Relaxed structures: CuSn with Zn on 3 of 10 Cu sites

The cell and atoms relaxed within their starting symmetry. The learned potential PET-MAD chose the sites of any additives.

The crystal (Cu7Sn10Zn3), relaxed in r2SCAN:
{"group": "P-1", "cell": {"a": 6.573, "b": 7.313, "c": 8.909, "alpha": 65.83, "beta": 88.36, "gamma": 89.98}, "sites": [["Cu", "1d", 0.5, 0, 0], ["Cu", "2i", 0.0939, 0.1968, 0.6011], ["Cu", "2i", 0.2953, 0.5948, 0.8], ["Cu", "2i", 0.3998, 0.2999, 0.4001], ["Sn", "2i", 0.0462, 0.5052, 0.3139], ["Sn", "2i", 0.1674, 0.8897, 0.8875], ["Sn", "2i", 0.2513, 0.9158, 0.5094], ["Sn", "2i", 0.3683, 0.2898, 0.0982], ["Sn", "2i", 0.4365, 0.3206, 0.6976], ["Zn", "1c", 0, 0.5, 0], ["Zn", "2i", 0.2011, 0.8995, 0.1981]]}
